Relaxed structures: PtPd3Al3Ge

One point defect at a time was put into PtPd3Al3Ge: Pt vacancy; O interstitial. The perfect cell has 32 atoms. Its lattice was held, and the atoms relaxed.

PtPd3Al3Ge (R3), relaxed in r2SCAN:
{"group": "R3", "cell": {"a": 6.935, "c": 8.412}, "sites": [["Al", "9b", 0.0415, 0.2664, 0.2329], ["Ge", "3a", 0, 0, 0.7721], ["Pd", "9b", 0.1035, 0.7004, 0.6659], ["Pt", "3a", 0, 0, 0.4662]]}

A neutral Pt vacancy in PtPd3Al3Ge (R3), 32-atom cell, relaxed in r2SCAN:
{"group": "R3", "cell": {"a": 13.869, "c": 8.412}, "sites": [["Al", "9b", 0.0536, 0.8573, 0.5696], ["Al", "9b", 0.0539, 0.3531, 0.5663], ["Al", "9b", 0.1325, 0.1093, 0.2349], ["Al", "9b", 0.1459, 0.7004, 0.5672], ["Ge", "3a", 0, 0, 0.7517], ["Ge", "9b", 0.1676, 0.3367, 0.1061], ["Pd", "9b", 0.0166, 0.1313, 0.9975], ["Pd", "9b", 0.017, 0.6328, 0.9999], ["Pd", "9b", 0.0389, 0.2157, 0.3334], ["Pd", "9b", 0.1848, 0.4657, 0.3304], ["Pt", "9b", 0.1655, 0.3334, 0.8014]]}

A neutral Pt vacancy in PtPd3Al3Ge (R3), 32-atom cell, relaxed in PBEsol:
{"group": "R3", "cell": {"a": 13.821, "c": 8.391}, "sites": [["Al", "9b", 0.0199, 0.387, 0.7672], ["Al", "9b", 0.0228, 0.8901, 0.7648], ["Al", "9b", 0.0336, 0.8127, 0.0998], ["Al", "9b", 0.1912, 0.7194, 0.0983], ["Ge", "3a", 0, 0, 0.2464], ["Ge", "9b", 0.0024, 0.5007, 0.2267], ["Pd", "9b", 0.0506, 0.7006, 0.3336], ["Pd", "9b", 0.0521, 0.2013, 0.3361], ["Pd", "9b", 0.1311, 0.0163, 0.0021], ["Pd", "9b", 0.1557, 0.4509, 0.3333], ["Pt", "9b", 0.1658, 0.3335, 0.8652]]}

A neutral O interstitial in PtPd3Al3Ge (R3), 32-atom cell, relaxed in r2SCAN:
{"group": "R3", "cell": {"a": 13.869, "c": 8.412}, "sites": [["Al", "9b", 0.053, 0.352, 0.5585], ["Al", "9b", 0.055, 0.8541, 0.5621], ["Al", "9b", 0.1395, 0.1183, 0.2233], ["Al", "9b", 0.1455, 0.6995, 0.5602], ["Ge", "3a", 0, 0, 0.791], ["Ge", "9b", 0.1676, 0.8323, 0.1004], ["O", "3a", 0, 0, 0.2461], ["Pd", "9b", 0.0177, 0.1409, 0.9879], ["Pd", "9b", 0.0184, 0.6323, 0.9956], ["Pd", "9b", 0.0354, 0.2226, 0.3277], ["Pd", "9b", 0.1811, 0.4614, 0.3267], ["Pt", "3a", 0, 0, 0.5137], ["Pt", "9b", 0.1668, 0.3337, 0.7923]]}

A neutral O interstitial in PtPd3Al3Ge (R3), 32-atom cell, relaxed in PBEsol:
{"group": "R3", "cell": {"a": 13.821, "c": 8.391}, "sites": [["Al", "9b", 0.0187, 0.386, 0.7749], ["Al", "9b", 0.0212, 0.8808, 0.7765], ["Al", "9b", 0.0327, 0.8124, 0.1066], ["Al", "9b", 0.1875, 0.7214, 0.1047], ["Ge", "3a", 0, 0, 0.2102], ["Ge", "9b", 0.0017, 0.5008, 0.2322], ["O", "3a", 0, 0, 0.7553], ["Pd", "9b", 0.0521, 0.701, 0.3375], ["Pd", "9b", 0.0528, 0.2048, 0.3399], ["Pd", "9b", 0.1407, 0.0176, 0.0119], ["Pd", "9b", 0.1463, 0.4443, 0.3387], ["Pt", "3a", 0, 0, 0.4895], ["Pt", "9b", 0.0002, 0.4999, 0.5405]]}
